Relaxed structures from a DFT study of these cases:
- interstitial Al in PtAl2 (Fm-3m)
- Al on Pt's site in PtAl2 (Fm-3m)
- Pt on Al's site in PtAl2 (Fm-3m)
- interstitial Pt in PtAl2 (Fm-3m)
- Al vacancy in PtAl2 (Fm-3m)
- Pt vacancy in PtAl2 (Fm-3m)

They can include metastable forms and reference structures, such as a clean host or a free molecule. Learned potentials proposed many of the starting structures, and made any amorphous part.

A periodic cell (Al64Pt31), relaxed in r2SCAN:
95
Lattice="-11.8111 0 0 0 0 -11.8111 0 -11.8111 0" pbc="T T T"
Pt -5.905 -11.809 -11.809
Pt 0 -11.782 -11.782
Pt -8.886 -8.858 -11.781
Pt -2.923 -8.858 -11.781
Pt -5.905 -5.907 -11.809
Pt 0.001 -5.934 -11.782
Pt -8.859 -2.952 -11.809
Pt -2.951 -2.952 -11.809
Al -10.324 -10.345 -10.345
Al -7.375 -10.332 -10.332
Al -4.434 -10.332 -10.332
Al -1.486 -10.345 -10.345
Al -10.323 -7.37 -10.346
Al -7.375 -7.384 -10.332
Al -4.434 -7.384 -10.332
Al -1.486 -7.371 -10.345
Al -10.337 -4.423 -10.332
Al -7.388 -4.436 -10.322
Al -4.422 -4.435 -10.322
Al -1.473 -4.423 -10.332
Al -10.336 -1.482 -10.332
Al -7.388 -1.469 -10.322
Al -4.422 -1.469 -10.322
Al -1.473 -1.482 -10.332
Pt -8.887 -11.782 -8.858
Pt -2.923 -11.781 -8.858
Pt -5.905 -8.858 -8.858
Pt -8.887 -5.934 -8.858
Pt -2.923 -5.934 -8.858
Pt -5.905 -2.953 -8.858
Pt 0.001 -2.952 -8.858
Al -10.323 -10.345 -7.371
Al -7.375 -10.332 -7.384
Al -4.434 -10.332 -7.384
Al -1.487 -10.345 -7.371
Al -10.322 -7.37 -7.37
Al -7.375 -7.384 -7.384
Al -4.434 -7.384 -7.384
Al -1.487 -7.37 -7.37
Al -10.336 -4.423 -7.384
Al -7.388 -4.436 -7.394
Al -4.421 -4.436 -7.393
Al -1.473 -4.423 -7.384
Al -10.336 -1.482 -7.384
Al -7.388 -1.469 -7.394
Al -4.421 -1.469 -7.394
Al -1.473 -1.482 -7.384
Pt -5.904 -11.81 -5.907
Pt 0.001 -11.782 -5.934
Pt -8.886 -8.858 -5.934
Pt -2.923 -8.858 -5.934
Pt -5.905 -5.906 -5.906
Pt 0.001 -5.934 -5.934
Pt -8.859 -2.952 -5.907
Pt -2.951 -2.952 -5.906
Al -10.336 -10.332 -4.423
Al -7.388 -10.322 -4.436
Al -4.421 -10.322 -4.435
Al -1.473 -10.332 -4.423
Al -10.337 -7.384 -4.423
Al -7.388 -7.394 -4.436
Al -4.421 -7.394 -4.436
Al -1.473 -7.384 -4.423
Al -10.346 -4.435 -4.436
Al -7.385 -4.432 -4.432
Al -4.425 -4.432 -4.432
Al -1.464 -4.436 -4.435
Al -10.346 -1.469 -4.435
Al -7.384 -1.472 -4.432
Al -4.425 -1.473 -4.432
Al -1.464 -1.469 -4.435
Pt -8.859 -11.809 -2.952
Pt -2.951 -11.809 -2.952
Pt -5.905 -8.858 -2.952
Pt 0.001 -8.858 -2.952
Pt -8.859 -5.907 -2.952
Pt -2.951 -5.907 -2.952
Pt -5.905 -2.952 -2.952
Pt 0.001 -2.953 -2.952
Al -10.336 -10.332 -1.482
Al -7.388 -10.322 -1.469
Al -4.422 -10.322 -1.469
Al -1.473 -10.332 -1.482
Al -10.336 -7.384 -1.482
Al -7.388 -7.394 -1.469
Al -4.422 -7.394 -1.469
Al -1.473 -7.384 -1.482
Al -10.346 -4.436 -1.469
Al -7.385 -4.432 -1.472
Al -4.425 -4.432 -1.472
Al -1.464 -4.435 -1.469
Al -10.346 -1.469 -1.469
Al -7.384 -1.473 -1.472
Al -4.425 -1.472 -1.472
Al -1.464 -1.469 -1.469

A periodic cell (Al65Pt31), relaxed in r2SCAN:
96
Lattice="-11.8111 0 0 0 0 -11.8111 0 -11.8111 0" pbc="T T T"
Al -10.282 -10.386 -10.386
Al -1.526 -10.386 -10.386
Al -10.283 -7.331 -10.385
Al -1.526 -7.332 -10.385
Al -7.373 -10.336 -10.336
Al -4.436 -10.336 -10.336
Al -7.373 -7.381 -10.335
Al -4.436 -7.381 -10.336
Al -10.332 -4.422 -10.336
Al -7.38 -4.428 -10.334
Al -4.429 -4.428 -10.334
Al -1.476 -4.422 -10.336
Al -10.332 -1.485 -10.336
Al -7.379 -1.478 -10.334
Al -4.43 -1.478 -10.334
Al -1.477 -1.485 -10.335
Al -11.81 -8.86 -8.858
Pt -5.904 -8.859 -8.858
Pt -8.85 -5.898 -8.858
Pt -2.959 -5.899 -8.858
Pt -5.904 -2.953 -8.858
Pt 0.001 -2.953 -8.858
Pt -8.85 -0.008 -8.858
Pt -2.959 -0.008 -8.858
Al -7.373 -10.336 -7.38
Al -4.436 -10.336 -7.38
Al -7.373 -7.381 -7.381
Al -4.436 -7.381 -7.381
Al -10.332 -4.422 -7.38
Al -7.379 -4.428 -7.382
Al -4.43 -4.428 -7.382
Al -1.477 -4.422 -7.38
Al -10.333 -1.485 -7.38
Al -7.379 -1.478 -7.383
Al -4.43 -1.478 -7.383
Al -1.477 -1.485 -7.381
Al -10.282 -10.386 -7.33
Al -1.527 -10.386 -7.33
Al -10.283 -7.332 -7.331
Al -1.526 -7.332 -7.331
Pt -8.85 -8.859 -5.898
Pt -2.959 -8.858 -5.898
Pt -5.905 -5.901 -5.901
Pt 0.001 -5.898 -5.898
Pt -8.853 -2.953 -5.901
Pt -2.956 -2.953 -5.901
Pt -5.904 -0.005 -5.901
Pt 0.001 -0.008 -5.898
Al -10.332 -10.336 -4.421
Al -7.379 -10.334 -4.427
Al -4.429 -10.334 -4.427
Al -1.477 -10.336 -4.421
Al -10.332 -7.381 -4.421
Al -7.379 -7.383 -4.427
Al -4.43 -7.383 -4.428
Al -1.476 -7.381 -4.421
Al -10.334 -4.428 -4.428
Al -7.379 -4.428 -4.427
Al -4.43 -4.428 -4.427
Al -1.475 -4.428 -4.428
Al -10.335 -1.478 -4.427
Al -7.379 -1.478 -4.428
Al -4.429 -1.478 -4.427
Al -1.474 -1.478 -4.428
Pt -5.904 -8.859 -2.953
Pt 0.001 -8.859 -2.953
Pt -8.853 -5.901 -2.952
Pt -2.956 -5.901 -2.953
Pt -5.905 -2.953 -2.953
Pt 0.001 -2.953 -2.953
Pt -8.853 -0.005 -2.953
Pt -2.956 -0.005 -2.952
Al -10.332 -10.336 -1.484
Al -7.379 -10.334 -1.478
Al -4.429 -10.334 -1.477
Al -1.477 -10.336 -1.484
Al -10.333 -7.381 -1.484
Al -7.379 -7.383 -1.478
Al -4.429 -7.383 -1.477
Al -1.476 -7.381 -1.484
Al -10.335 -4.428 -1.477
Al -7.379 -4.428 -1.478
Al -4.43 -4.428 -1.478
Al -1.475 -4.428 -1.477
Al -10.335 -1.478 -1.478
Al -7.379 -1.478 -1.478
Al -4.43 -1.478 -1.478
Al -1.474 -1.478 -1.478
Pt -8.85 -8.859 -0.007
Pt -2.959 -8.859 -0.007
Pt -5.904 -5.901 -0.004
Pt 0.001 -5.899 -0.007
Pt -8.853 -2.953 -0.004
Pt -2.956 -2.953 -0.004
Pt -5.904 -0.005 -0.005
Pt 0.001 -0.008 -0.007

A periodic cell (Al63Pt33), relaxed in r2SCAN:
96
Lattice="-11.8111 0 0 0 0 -11.8111 0 -11.8111 0" pbc="T T T"
Pt -5.911 -11.805 -11.805
Pt -8.867 -8.85 -11.799
Pt -11.802 -5.915 -11.799
Pt -2.946 -2.959 -11.805
Al -10.337 -10.351 -10.35
Al -7.366 -7.38 -10.351
Al -1.492 -7.384 -10.35
Al -10.333 -4.413 -10.351
Al -4.429 -1.477 -10.35
Al -7.394 -10.323 -10.323
Al -4.434 -10.326 -10.325
Al -1.485 -10.344 -10.343
Al -10.335 -7.382 -10.287
Al -4.429 -7.382 -10.328
Al -7.372 -4.419 -10.345
Al -4.424 -4.438 -10.326
Al -1.465 -4.441 -10.323
Al -10.335 -1.477 -10.328
Al -7.391 -1.472 -10.326
Al -1.467 -1.482 -10.325
Pt -0.051 -8.909 -8.909
Pt -8.806 -5.853 -8.911
Pt -5.896 -2.944 -8.861
Pt -2.962 -0.009 -8.861
Pt -8.867 -11.8 -8.85
Pt -5.918 -8.85 -8.849
Pt -2.942 -5.914 -8.849
Pt -11.802 -2.965 -8.849
Al -7.366 -10.351 -7.38
Al -1.492 -10.351 -7.384
Al -10.334 -10.288 -7.382
Al -4.43 -10.329 -7.382
Pt -10.332 -7.383 -7.383
Al -7.43 -7.382 -7.382
Al -4.429 -7.383 -7.382
Al -1.431 -7.383 -7.382
Al -10.334 -4.476 -7.382
Al -7.366 -4.413 -7.384
Al -4.429 -4.436 -7.382
Al -1.492 -4.414 -7.379
Al -10.335 -1.477 -7.382
Al -7.388 -1.477 -7.382
Al -4.429 -1.477 -7.382
Al -1.47 -1.477 -7.382
Pt -11.802 -11.799 -5.914
Pt -8.806 -8.911 -5.853
Pt -2.942 -8.851 -5.914
Pt -5.918 -5.915 -5.914
Pt -0.051 -5.856 -5.856
Pt -8.867 -2.965 -5.915
Pt -2.962 -2.944 -5.903
Pt -5.897 -0.009 -5.902
Al -10.334 -7.383 -4.476
Al -10.332 -10.351 -4.413
Al -7.372 -10.345 -4.418
Al -4.424 -10.327 -4.438
Al -1.465 -10.324 -4.441
Al -7.366 -7.385 -4.413
Al -4.429 -7.382 -4.435
Al -1.492 -7.381 -4.414
Al -10.337 -4.414 -4.414
Al -7.394 -4.441 -4.441
Al -4.434 -4.439 -4.438
Al -1.485 -4.421 -4.421
Al -10.335 -1.477 -4.436
Al -7.391 -1.482 -4.438
Al -4.429 -1.477 -4.413
Al -1.467 -1.472 -4.438
Pt -2.947 -11.806 -2.958
Pt -11.802 -8.85 -2.965
Pt -8.867 -5.915 -2.964
Pt -5.911 -2.959 -2.959
Pt -5.896 -8.861 -2.943
Pt -2.961 -5.903 -2.944
Pt -0.003 -2.945 -2.945
Pt -8.856 -0.01 -2.943
Al -4.429 -10.351 -1.476
Al -10.335 -10.329 -1.476
Al -7.391 -10.326 -1.471
Al -1.467 -10.326 -1.482
Al -10.335 -7.382 -1.477
Al -7.388 -7.382 -1.476
Al -4.428 -7.382 -1.476
Al -1.47 -7.382 -1.476
Al -10.335 -4.436 -1.476
Al -7.391 -4.438 -1.482
Al -4.428 -4.414 -1.477
Al -1.467 -4.439 -1.471
Al -10.336 -1.477 -1.476
Al -7.366 -1.477 -1.476
Al -4.429 -1.477 -1.476
Al -1.491 -1.477 -1.477
Pt -2.961 -8.861 -0.009
Pt -5.896 -5.903 -0.009
Pt -8.856 -2.944 -0.009
Pt -0.003 -0.009 -0.009
